Relaxed structures: Ni13In9 with Pt on 4 of 13 Ni sites

The cell and atoms relaxed within their starting symmetry. The learned potential PET-MAD chose the sites of any additives.

The crystal (In9Ni9Pt4), relaxed in r2SCAN:
{"group": "C2/m", "cell": {"a": 10.681, "b": 8.495, "c": 9.171, "beta": 125.09}, "sites": [["In", "2b", 0, 0.5, 0], ["In", "4i", 0.1728, 0, 0.6281], ["In", "4i", 0.2024, 0.5, 0.6638], ["In", "8j", 0.0398, 0.2186, 0.8105], ["Ni", "2a", 0, 0, 0], ["Ni", "4h", 0, 0.2612, 0.5], ["Ni", "4i", 0.0506, 0.5, 0.3259], ["Ni", "8j", 0.1935, 0.2558, 0.159], ["Pt", "4f", 0.25, 0.25, 0.5], ["Pt", "4i", 0.2442, 0.5, 0.9875]]}
